Relaxed crystal structures

HfSnO4 (P21212), relaxed in r2SCAN:
{"group": "P2_12_12", "cell": {"a": 5.201, "b": 4.857, "c": 5.725}, "sites": [["Sn", "2a", 0, 0, 0.9256], ["Hf", "2b", 0, 0.5, 0.4319], ["O", "4c", 0.1741, 0.2681, 0.1463], ["O", "4c", 0.3276, 0.7217, 0.3534]]}

Li2SnO3 (C2/m), relaxed in r2SCAN:
{"group": "C2/m", "cell": {"a": 5.303, "b": 9.151, "c": 5.225, "beta": 109.98}, "sites": [["Sn", "4g", 0, 0.1673, 0], ["Li", "2b", 0, 0.5, 0], ["Li", "2c", 0, 0, 0.5], ["Li", "4h", 0, 0.6571, 0.5], ["O", "4i", 0.2277, 0, 0.2384], ["O", "8j", 0.2545, 0.3252, 0.2341]]}
